Relaxed structures from a DFT study of an adlayer of CH3O on N/Ti-terminated TiN(100)

They can include metastable forms and reference structures, such as a clean host or a free molecule. Learned potentials proposed many of the starting structures, and made any amorphous part.

A slab (C12H36N48O12Ti48), relaxed in rev-vdW-DF2 with the first 48 atoms held:
156
Lattice="10.7848 0 0 -4.148 9.9552 0 0 0 25" pbc="T T F"
N 0.01 0 6
Ti 2.084 0.415 6
N 4.158 0.83 6
Ti 6.232 1.244 6
N 8.306 1.659 6
Ti -0.405 2.074 6
N 1.669 2.489 6
Ti 3.743 2.904 6
N 5.817 3.318 6
Ti 7.891 3.733 6
N -0.82 4.148 6
Ti 1.254 4.563 6
N 3.328 4.978 6
Ti 5.402 5.392 6
N 7.476 5.807 6
Ti -1.234 6.222 6
N 0.84 6.637 6
Ti 2.914 7.052 6
N 4.988 7.466 6
Ti 7.062 7.881 6
N -1.649 8.296 6
Ti 0.425 8.711 6
N 2.499 9.126 6
Ti 4.573 9.54 6
Ti 0.01 0 8.115
N 2.084 0.415 8.115
Ti 4.158 0.83 8.115
N 6.232 1.244 8.115
Ti 8.306 1.659 8.115
N -0.405 2.074 8.115
Ti 1.669 2.489 8.115
N 3.743 2.904 8.115
Ti 5.817 3.318 8.115
N 7.891 3.733 8.115
Ti -0.82 4.148 8.115
N 1.254 4.563 8.115
Ti 3.328 4.978 8.115
N 5.402 5.392 8.115
Ti 7.476 5.807 8.115
N -1.234 6.222 8.115
Ti 0.84 6.637 8.115
N 2.914 7.052 8.115
Ti 4.988 7.466 8.115
N 7.062 7.881 8.115
Ti -1.649 8.296 8.115
N 0.425 8.711 8.115
Ti 2.499 9.126 8.115
N 4.573 9.54 8.115
Ti 2.086 0.401 10.228
Ti 6.233 1.243 10.234
Ti -0.4 2.074 10.227
Ti 3.752 2.897 10.229
Ti 7.889 3.725 10.232
Ti 1.262 4.567 10.226
Ti 5.404 5.379 10.228
Ti -1.233 6.221 10.234
Ti 2.918 7.051 10.227
Ti 7.071 7.874 10.229
Ti 0.423 8.703 10.232
Ti 4.581 9.545 10.226
N 4.16 0.824 10.265
N 8.309 1.659 10.265
N 1.673 2.485 10.261
N 5.82 3.313 10.269
N -0.818 4.148 10.266
N 3.332 4.974 10.264
N 7.478 5.802 10.265
N 0.842 6.636 10.265
N 4.992 7.463 10.261
N -1.647 8.29 10.269
N 2.501 9.125 10.266
N -4.134 9.951 10.264
N 2.077 0.399 12.262
N 6.233 1.25 12.275
N -0.4 2.077 12.262
N 3.746 2.892 12.271
N 7.891 3.732 12.275
N 1.261 4.57 12.259
N 5.395 5.376 12.262
N -1.234 6.228 12.275
N 2.918 7.055 12.262
N 7.065 7.87 12.271
N 0.424 8.71 12.275
N 4.58 9.548 12.259
Ti 4.148 0.816 12.535
Ti 8.321 1.663 12.535
Ti 1.67 2.485 12.508
Ti -0.81 4.159 12.534
Ti 3.334 4.966 12.543
Ti 7.467 5.793 12.536
Ti 0.855 6.64 12.536
Ti 4.988 7.463 12.508
Ti 2.508 9.137 12.533
Ti -4.132 9.943 12.543
Ti 5.815 3.311 12.593
Ti -1.651 8.289 12.593
O 4.071 0.878 14.335
O 8.35 1.762 14.336
O 1.538 2.462 14.297
O -0.813 4.302 14.329
O 3.224 4.897 14.344
O 7.389 5.855 14.335
O 0.884 6.739 14.336
O 4.857 7.439 14.297
O 2.505 9.279 14.329
O 6.542 9.875 14.344
O 5.804 3.4 14.394
O -1.662 8.377 14.394
H -0.278 2.088 15.062
H 3.041 7.065 15.061
H 6.257 1.123 15.171
H 3.804 2.691 15.19
H 8.002 3.548 15.194
H 1.413 4.628 15.193
H -1.209 6.101 15.172
H 7.123 7.668 15.19
H 0.535 8.526 15.194
H 4.731 9.606 15.193
C 0.735 2.265 15.408
C 4.053 7.243 15.408
C 6.495 0.101 15.469
C 3.825 1.642 15.472
C 8.231 2.529 15.49
C 2.451 4.731 15.492
C -0.971 5.079 15.47
C 7.144 6.62 15.472
C 0.765 7.506 15.49
C 5.77 9.709 15.492
C 5.697 3.934 15.679
H 4.877 4.658 15.705
C -1.769 8.912 15.679
H -2.59 9.635 15.706
H 2.873 1.377 15.936
H 6.192 6.354 15.936
H 1.081 1.401 15.993
H 6.623 4.43 15.974
H 4.399 6.379 15.994
H -0.843 9.408 15.974
H 7.412 0.096 16.08
H 7.436 2.154 16.147
H 9.159 2.522 16.08
H 0.746 3.132 16.085
H 2.768 3.844 16.058
H -1.779 4.697 16.111
H -0.055 5.074 16.08
H -0.03 7.131 16.147
H 1.693 7.5 16.08
H 4.064 8.11 16.084
H 6.086 8.821 16.058
H 1.539 9.675 16.111
H 10.008 0.615 16.171
H 4.608 1.47 16.229
H 2.542 5.592 16.171
H 7.926 6.447 16.229
H 5.503 3.148 16.424
H -1.962 8.125 16.424

A slab (C13H39N48O13Ti48), relaxed in rev-vdW-DF2 with the first 48 atoms held:
161
Lattice="10.7848 0 0 -4.148 9.9552 0 0 0 25" pbc="T T F"
N 0.01 0 6
Ti 2.084 0.415 6
N 4.158 0.83 6
Ti 6.232 1.244 6
N 8.306 1.659 6
Ti -0.405 2.074 6
N 1.669 2.489 6
Ti 3.743 2.904 6
N 5.817 3.318 6
Ti 7.891 3.733 6
N -0.82 4.148 6
Ti 1.254 4.563 6
N 3.328 4.978 6
Ti 5.402 5.392 6
N 7.476 5.807 6
Ti -1.234 6.222 6
N 0.84 6.637 6
Ti 2.914 7.052 6
N 4.988 7.466 6
Ti 7.062 7.881 6
N -1.649 8.296 6
Ti 0.425 8.711 6
N 2.499 9.126 6
Ti 4.573 9.54 6
Ti 0.01 0 8.115
N 2.084 0.415 8.115
Ti 4.158 0.83 8.115
N 6.232 1.244 8.115
Ti 8.306 1.659 8.115
N -0.405 2.074 8.115
Ti 1.669 2.489 8.115
N 3.743 2.904 8.115
Ti 5.817 3.318 8.115
N 7.891 3.733 8.115
Ti -0.82 4.148 8.115
N 1.254 4.563 8.115
Ti 3.328 4.978 8.115
N 5.402 5.392 8.115
Ti 7.476 5.807 8.115
N -1.234 6.222 8.115
Ti 0.84 6.637 8.115
N 2.914 7.052 8.115
Ti 4.988 7.466 8.115
N 7.062 7.881 8.115
Ti -1.649 8.296 8.115
N 0.425 8.711 8.115
Ti 2.499 9.126 8.115
N 4.573 9.54 8.115
N 0.005 0 10.214
Ti 2.055 0.399 10.229
Ti 6.229 1.247 10.204
Ti -0.413 2.05 10.236
Ti 3.768 2.935 10.244
Ti 7.882 3.751 10.248
N 3.341 4.976 10.186
Ti -1.253 6.218 10.242
N 0.84 6.639 10.249
Ti 0.416 8.718 10.219
N 2.5 9.117 10.245
N 4.144 0.827 10.26
N 8.3 1.668 10.295
N 1.676 2.488 10.259
N 5.819 3.324 10.295
N -0.808 4.148 10.275
Ti 1.293 4.588 10.251
Ti 5.388 5.373 10.305
N 7.47 5.816 10.275
Ti 2.934 7.019 10.263
N 4.987 7.456 10.274
Ti 7.044 7.897 10.271
N -1.661 8.297 10.267
Ti 4.593 9.55 10.252
N 6.206 1.197 12.177
N 0.411 8.719 12.238
N 4.565 9.527 12.249
N -0.357 2.062 12.261
Ti 1.695 2.446 12.316
N 3.762 2.877 12.261
N 7.915 3.784 12.262
N 1.295 4.597 12.265
N 5.436 5.382 12.331
N -1.237 6.204 12.267
N 2.911 7.056 12.269
N 7.037 7.911 12.299
N 2.038 0.439 12.352
Ti -0.764 4.149 12.529
Ti 0.864 6.667 12.46
Ti 4.966 7.42 12.501
Ti -1.708 8.317 12.505
Ti 2.497 9.112 12.507
Ti 4.203 0.785 12.572
Ti 8.173 1.717 12.579
Ti 7.511 5.808 12.643
Ti 5.779 3.303 12.671
Ti 10.616 0.119 13.04
Ti 3.181 4.646 13.466
O 6.876 2.369 14.087
O 9.141 1.197 14.174
O 1.955 3.171 14.179
O 0.774 6.728 14.245
O -0.652 3.921 14.326
O 4.984 7.532 14.293
O -1.684 8.238 14.305
O 2.489 9.05 14.3
O 4.491 0.782 14.354
O 4.716 3.767 14.419
O 7.582 5.872 14.456
H 8.402 3.538 14.755
O -3.773 9.784 14.793
H 1.833 1.315 15.005
C 7.427 3.207 15.072
O 2.955 5.446 15.125
H 3.376 2.136 15.177
C 2.313 2.275 15.204
H 6.812 4.083 15.169
H -0.875 6.08 15.173
H -0.138 2.209 15.316
H 3.105 7.418 15.298
H 0.011 8.632 15.284
C 8.61 0.652 15.354
H 7.53 0.751 15.354
C 0.18 6.212 15.376
C -1.061 8.72 15.435
H 4.704 9.549 15.39
C -0.363 3.258 15.516
C 2.57 8.341 15.486
H 0.641 5.264 15.619
C 5.452 7.323 15.572
H 6.497 7.618 15.626
H -1.318 9.767 15.611
C 5.002 0.81 15.651
H 5.953 1.338 15.66
C 4.851 3.776 15.829
C 7.897 5.845 15.816
H 5.35 6.265 15.822
H 1.574 8.088 15.861
H 0.488 3.714 16.031
H -2.109 5.106 16.037
H 7.48 2.696 16.05
H -2.539 6.829 16.149
H 1.014 9.772 16.062
H 9.03 1.168 16.233
H 2.005 2.646 16.196
H 5.515 2.996 16.18
H -1.214 3.305 16.217
H 5.249 4.73 16.193
C -3.702 9.783 16.197
H 4.303 1.306 16.346
H 3.889 3.609 16.306
H 0.302 6.872 16.251
H 4.878 7.893 16.323
H -1.337 8.146 16.338
H 3.063 8.931 16.28
H 7.026 5.58 16.436
C 2.769 5.516 16.515
H 0.892 0.761 16.581
H -3.081 8.951 16.552
H 6.108 9.671 16.681
H 2.135 6.369 16.782
H 2.276 4.613 16.916
H 3.72 5.65 17.055

A slab (C13H39N48O13Ti48), relaxed in rev-vdW-DF2 with the first 48 atoms held:
161
Lattice="10.7848 0 0 -4.148 9.9552 0 0 0 25" pbc="T T F"
N 0.01 0 6
Ti 2.084 0.415 6
N 4.158 0.83 6
Ti 6.232 1.244 6
N 8.306 1.659 6
Ti -0.405 2.074 6
N 1.669 2.489 6
Ti 3.743 2.904 6
N 5.817 3.318 6
Ti 7.891 3.733 6
N -0.82 4.148 6
Ti 1.254 4.563 6
N 3.328 4.978 6
Ti 5.402 5.392 6
N 7.476 5.807 6
Ti -1.234 6.222 6
N 0.84 6.637 6
Ti 2.914 7.052 6
N 4.988 7.466 6
Ti 7.062 7.881 6
N -1.649 8.296 6
Ti 0.425 8.711 6
N 2.499 9.126 6
Ti 4.573 9.54 6
Ti 0.01 0 8.115
N 2.084 0.415 8.115
Ti 4.158 0.83 8.115
N 6.232 1.244 8.115
Ti 8.306 1.659 8.115
N -0.405 2.074 8.115
Ti 1.669 2.489 8.115
N 3.743 2.904 8.115
Ti 5.817 3.318 8.115
N 7.891 3.733 8.115
Ti -0.82 4.148 8.115
N 1.254 4.563 8.115
Ti 3.328 4.978 8.115
N 5.402 5.392 8.115
Ti 7.476 5.807 8.115
N -1.234 6.222 8.115
Ti 0.84 6.637 8.115
N 2.914 7.052 8.115
Ti 4.988 7.466 8.115
N 7.062 7.881 8.115
Ti -1.649 8.296 8.115
N 0.425 8.711 8.115
Ti 2.499 9.126 8.115
N 4.573 9.54 8.115
N 4.151 0.826 10.221
Ti 6.202 1.245 10.234
Ti -0.392 2.05 10.223
Ti 7.895 3.74 10.207
N -0.817 4.153 10.244
Ti 1.258 4.555 10.219
Ti 5.388 5.423 10.233
Ti -1.235 6.263 10.239
Ti 2.917 7.047 10.217
N -1.657 8.302 10.229
Ti 4.574 9.51 10.234
Ti 2.101 0.389 10.333
N 8.301 1.652 10.255
N 1.677 2.474 10.281
Ti 3.748 2.856 10.278
N 5.814 3.328 10.264
N 3.332 4.962 10.267
N 7.477 5.822 10.261
N 0.839 6.638 10.256
N 4.989 7.467 10.254
Ti 7.073 7.894 10.271
Ti 0.384 8.735 10.261
N 2.49 9.124 10.251
N -4.141 9.944 10.28
N -0.401 2.06 12.243
N 7.92 3.75 12.202
N 1.25 4.559 12.226
N 2.016 0.406 12.319
N 6.234 1.274 12.288
N 5.377 5.442 12.27
N -1.228 6.275 12.29
N 2.923 7.039 12.279
N 7.066 7.885 12.338
N 0.417 8.716 12.26
N 4.547 9.499 12.282
N 3.782 2.842 12.353
Ti 2.494 9.082 12.43
Ti 8.306 1.677 12.48
Ti 5.872 3.407 12.506
Ti -0.823 4.126 12.477
Ti 3.307 4.979 12.509
Ti 7.503 5.853 12.498
Ti 0.818 6.608 12.502
Ti 1.624 2.489 12.561
Ti 6.593 9.898 12.561
Ti 4.939 7.431 12.787
Ti -1.525 8.371 13.036
Ti 4.389 0.936 13.093
O 8.465 1.793 14.247
O 2.34 9.149 14.228
O 1.457 2.681 14.341
O 6.1 3.553 14.259
O -0.807 4.161 14.263
O 3.27 4.901 14.304
O 7.428 5.768 14.268
O 0.868 6.664 14.293
O -0.625 9.635 14.306
O 6.474 9.815 14.374
H 1.62 0.343 14.641
O 4.821 7.414 14.615
O 4.958 1.486 14.824
O -1.845 7.73 14.791
H -1.348 5.905 15.039
C 2.595 0.408 15.088
H 2.883 1.448 15.066
H 2.669 6.978 15.11
H -0.577 1.776 15.21
H 4.059 9.538 15.207
H 6.948 0.813 15.315
H 3.908 3.266 15.343
C 2.985 9.702 15.311
C 9.159 1.906 15.434
C 3.834 4.353 15.444
C -0.922 4.97 15.375
C 1.639 6.877 15.424
C 6.691 3.372 15.489
H 7.618 3.938 15.526
C 7.066 6.136 15.544
H 4.84 4.744 15.553
H 6.939 7.21 15.568
H 6.92 2.326 15.653
C 1.35 3.068 15.668
C 6.576 9.582 15.743
H 1.53 4.141 15.753
H 6.131 5.653 15.821
H 9.004 2.871 15.913
H 0.043 5.142 15.853
H -3.567 8.72 15.925
C 4.578 7.298 16.005
H 1.318 7.782 15.956
H 2.58 0.075 16.127
H 0.361 2.863 16.086
H 1.56 6.03 16.132
C -1.315 7.83 16.086
H -0.414 8.451 16.112
C 4.844 1.165 16.184
H 8.823 1.15 16.161
H -1.563 4.512 16.151
H 5.595 9.407 16.189
H 0.384 0.484 16.274
H 2.088 2.542 16.299
H 6.039 3.694 16.32
H 3.258 4.616 16.349
H 7.816 5.852 16.296
H 4.217 6.306 16.267
H 3.828 8.008 16.346
H 2.606 9.277 16.258
H 4.67 0.09 16.351
H -1.033 6.849 16.491
H 5.481 7.484 16.595
H 5.76 1.43 16.733
H 4.027 1.727 16.671
H -2.056 8.246 16.794

A slab (C13H39N48O13Ti48), relaxed in rev-vdW-DF2 with the first 48 atoms held:
161
Lattice="10.7848 0 0 -4.148 9.9552 0 0 0 25" pbc="T T F"
N 0.01 0 6
Ti 2.084 0.415 6
N 4.158 0.83 6
Ti 6.232 1.244 6
N 8.306 1.659 6
Ti -0.405 2.074 6
N 1.669 2.489 6
Ti 3.743 2.904 6
N 5.817 3.318 6
Ti 7.891 3.733 6
N -0.82 4.148 6
Ti 1.254 4.563 6
N 3.328 4.978 6
Ti 5.402 5.392 6
N 7.476 5.807 6
Ti -1.234 6.222 6
N 0.84 6.637 6
Ti 2.914 7.052 6
N 4.988 7.466 6
Ti 7.062 7.881 6
N -1.649 8.296 6
Ti 0.425 8.711 6
N 2.499 9.126 6
Ti 4.573 9.54 6
Ti 0.01 0 8.115
N 2.084 0.415 8.115
Ti 4.158 0.83 8.115
N 6.232 1.244 8.115
Ti 8.306 1.659 8.115
N -0.405 2.074 8.115
Ti 1.669 2.489 8.115
N 3.743 2.904 8.115
Ti 5.817 3.318 8.115
N 7.891 3.733 8.115
Ti -0.82 4.148 8.115
N 1.254 4.563 8.115
Ti 3.328 4.978 8.115
N 5.402 5.392 8.115
Ti 7.476 5.807 8.115
N -1.234 6.222 8.115
Ti 0.84 6.637 8.115
N 2.914 7.052 8.115
Ti 4.988 7.466 8.115
N 7.062 7.881 8.115
Ti -1.649 8.296 8.115
N 0.425 8.711 8.115
Ti 2.499 9.126 8.115
N 4.573 9.54 8.115
Ti 2.052 0.4 10.233
Ti 6.255 1.256 10.234
N 8.306 1.663 10.236
Ti 3.732 2.897 10.213
N 5.809 3.316 10.246
N -0.825 4.137 10.222
Ti 1.22 4.551 10.239
Ti 5.408 5.385 10.213
Ti 2.937 7.05 10.209
Ti 7.052 7.893 10.247
Ti 0.416 8.715 10.214
N 0.002 0.004 10.279
N 4.154 0.826 10.254
Ti -0.441 2.081 10.342
N 1.652 2.481 10.267
Ti 7.914 3.709 10.268
N 3.32 4.973 10.254
N 7.479 5.804 10.273
Ti -1.232 6.18 10.255
N 0.844 6.636 10.252
N 4.992 7.478 10.267
N -1.65 8.279 10.27
N 2.512 9.134 10.26
Ti 4.592 9.585 10.284
N 3.725 2.893 12.227
N 2.96 7.045 12.219
N 0.431 8.727 12.226
N 2.061 0.378 12.276
N 6.238 1.266 12.277
N -0.385 2.06 12.337
N 7.821 3.735 12.252
N 1.235 4.571 12.295
N 5.396 5.389 12.251
N -1.191 6.162 12.326
N 7.054 7.892 12.284
N 4.589 9.597 12.344
Ti 4.145 0.8 12.522
Ti 1.682 2.451 12.475
Ti 5.746 3.319 12.494
Ti 3.32 4.966 12.537
Ti 7.447 5.782 12.505
Ti 0.919 6.693 12.472
Ti -1.636 8.281 12.528
Ti 2.526 9.155 12.487
Ti 4.975 7.431 12.553
Ti 6.632 9.908 12.721
Ti 8.195 1.839 13.017
Ti -0.675 4.311 13.082
O 1.091 6.9 14.225
O 4.138 0.759 14.308
O 1.829 2.424 14.259
O 9.018 3.192 14.275
O 5.691 3.375 14.286
O 3.277 4.984 14.319
O 7.518 5.823 14.299
O -1.574 8.273 14.321
O 2.588 9.033 14.26
O 5.041 7.337 14.351
O 6.671 9.804 14.571
O 7.452 1.442 14.711
H 0.111 2.49 14.805
O -0.052 4.782 14.813
H 9.56 1.37 14.872
C -0.932 2.389 15.074
H 5.25 5.093 15.213
H 0.654 8.567 15.26
H 3.456 2.875 15.359
C 0.762 7.498 15.416
H 6.727 7.646 15.409
H 4.239 9.394 15.357
H 5.684 0.341 15.509
C 2.447 2.49 15.49
C 5.624 4.106 15.456
C 8.168 5.724 15.512
H -1.668 6.261 15.459
C 3.254 8.939 15.462
H -2.052 9.832 15.508
C 4.731 0.842 15.556
C 2.983 5.382 15.614
C 5.689 7.369 15.575
C -1.781 8.781 15.586
H 8.365 4.669 15.702
H 1.909 5.446 15.723
H 3.359 7.894 15.742
H 4.902 1.884 15.82
H 3.435 6.357 15.816
H -0.18 7.084 15.778
H 6.596 4.185 15.939
C 10.73 0.111 15.954
H 2.488 1.504 15.969
C 7.494 1.856 16.043
H -1.072 2.58 16.137
H 5.651 6.399 16.085
H -2.565 8.209 16.093
H 0.51 1.011 16.229
H 7.824 2.893 16.157
H 1.905 3.156 16.168
H 4.948 3.633 16.192
C -0.062 4.665 16.211
H 1.523 7.327 16.194
H -0.901 8.704 16.232
H 9.691 0.252 16.275
H 4.106 0.401 16.349
H 5.225 8.086 16.261
H 2.713 9.432 16.287
H 3.375 4.683 16.366
H 7.571 6.121 16.35
H 6.512 1.784 16.522
H 8.172 1.225 16.645
H 0.564 3.84 16.565
H -3.821 9.247 16.565
H -1.054 4.483 16.65
H 0.317 5.578 16.693

A slab (C13H39N48O13Ti48), relaxed in rev-vdW-DF2 with the first 48 atoms held:
161
Lattice="10.7848 0 0 -4.148 9.9552 0 0 0 25" pbc="T T F"
N 0.01 0 6
Ti 2.084 0.415 6
N 4.158 0.83 6
Ti 6.232 1.244 6
N 8.306 1.659 6
Ti -0.405 2.074 6
N 1.669 2.489 6
Ti 3.743 2.904 6
N 5.817 3.318 6
Ti 7.891 3.733 6
N -0.82 4.148 6
Ti 1.254 4.563 6
N 3.328 4.978 6
Ti 5.402 5.392 6
N 7.476 5.807 6
Ti -1.234 6.222 6
N 0.84 6.637 6
Ti 2.914 7.052 6
N 4.988 7.466 6
Ti 7.062 7.881 6
N -1.649 8.296 6
Ti 0.425 8.711 6
N 2.499 9.126 6
Ti 4.573 9.54 6
Ti 0.01 0 8.115
N 2.084 0.415 8.115
Ti 4.158 0.83 8.115
N 6.232 1.244 8.115
Ti 8.306 1.659 8.115
N -0.405 2.074 8.115
Ti 1.669 2.489 8.115
N 3.743 2.904 8.115
Ti 5.817 3.318 8.115
N 7.891 3.733 8.115
Ti -0.82 4.148 8.115
N 1.254 4.563 8.115
Ti 3.328 4.978 8.115
N 5.402 5.392 8.115
Ti 7.476 5.807 8.115
N -1.234 6.222 8.115
Ti 0.84 6.637 8.115
N 2.914 7.052 8.115
Ti 4.988 7.466 8.115
N 7.062 7.881 8.115
Ti -1.649 8.296 8.115
N 0.425 8.711 8.115
Ti 2.499 9.126 8.115
N 4.573 9.54 8.115
Ti 2.066 0.427 10.23
Ti 6.27 1.241 10.248
N 8.317 1.663 10.235
Ti 3.726 2.895 10.231
N -0.817 4.142 10.231
Ti 5.398 5.382 10.207
N 7.476 5.804 10.246
Ti -1.224 6.193 10.23
Ti 2.931 7.059 10.219
Ti 7.055 7.878 10.221
Ti 0.437 8.711 10.217
N 0.002 0.003 10.276
N 4.167 0.828 10.254
Ti -0.415 2.092 10.347
N 1.662 2.487 10.279
N 5.815 3.312 10.254
Ti 7.925 3.712 10.253
Ti 1.226 4.531 10.283
N 3.315 4.971 10.271
N 0.847 6.628 10.255
N 4.988 7.474 10.26
N -1.646 8.292 10.257
N 2.509 9.128 10.266
Ti 4.565 9.578 10.27
N 7.872 3.763 12.23
N 5.385 5.384 12.245
N 2.947 7.057 12.246
N 7.054 7.867 12.24
N 0.44 8.711 12.237
N 2.078 0.417 12.265
N 6.283 1.253 12.296
N -0.358 2.034 12.316
N 3.731 2.885 12.271
N -1.223 6.221 12.275
N 4.554 9.583 12.334
N 1.206 4.54 12.353
Ti 4.177 0.785 12.464
Ti 5.796 3.323 12.481
Ti 3.336 4.972 12.54
Ti 7.436 5.803 12.48
Ti 0.903 6.675 12.478
Ti 4.987 7.443 12.535
Ti -1.651 8.284 12.505
Ti 6.635 9.922 12.527
Ti 1.721 2.435 12.689
Ti 2.529 9.116 12.662
Ti 8.236 1.748 12.993
Ti -0.855 4.342 13.009
O 8.999 3.119 14.218
O 1.049 6.815 14.247
O 4.238 0.729 14.251
O 5.885 3.421 14.261
O 3.244 4.961 14.331
O 7.47 5.85 14.272
O 4.967 7.36 14.329
O -1.694 8.441 14.279
O 6.596 9.778 14.344
O 1.89 2.307 14.525
O 2.492 9.004 14.45
H -0.466 1.598 14.6
O 7.726 1.266 14.747
O -0.678 5.135 14.724
H 0.125 3.211 14.835
C -0.739 2.571 14.973
H 2.238 0.27 15.13
H 7.012 7.604 15.119
H 5.394 5.081 15.248
H 3.991 2.444 15.296
H 1.498 4.558 15.289
H 3.262 7.058 15.333
H 0.534 8.416 15.346
H 4.846 9.589 15.328
C 4.508 1.484 15.371
H 5.573 1.67 15.401
C 7.44 6.649 15.403
H -0.604 7.09 15.368
C 0.45 7.333 15.376
C -1.794 9.198 15.437
C 5.839 4.117 15.454
C 2.54 4.796 15.515
C 4.327 7.113 15.533
C 5.913 9.617 15.545
H -2.339 6.812 15.791
C 2.467 9.164 15.839
C 1.65 2.112 15.903
H 6.843 4.262 15.861
C 7.712 1.793 16.045
H -0.971 2.536 16.035
H 4.651 6.177 15.998
H 0.992 1.26 16.073
H 7.92 2.863 16.059
H 3.014 4.01 16.12
C -0.978 4.927 16.07
H 2.538 5.706 16.13
H 6.219 8.707 16.071
H -2.64 8.883 16.058
H -0.894 9.107 16.062
H 1.676 9.851 16.14
H 10.256 0.492 16.241
H 5.234 3.588 16.213
H 8.846 4.406 16.213
H 6.84 6.194 16.209
H 3.417 9.538 16.215
H 4.192 0.955 16.292
H 0.913 6.93 16.295
H 4.529 7.896 16.27
H 1.186 2.989 16.37
H 2.289 8.221 16.36
H 6.741 1.65 16.539
H 2.576 1.925 16.455
H -0.187 4.353 16.587
H -1.046 5.877 16.619
H 8.449 1.284 16.692
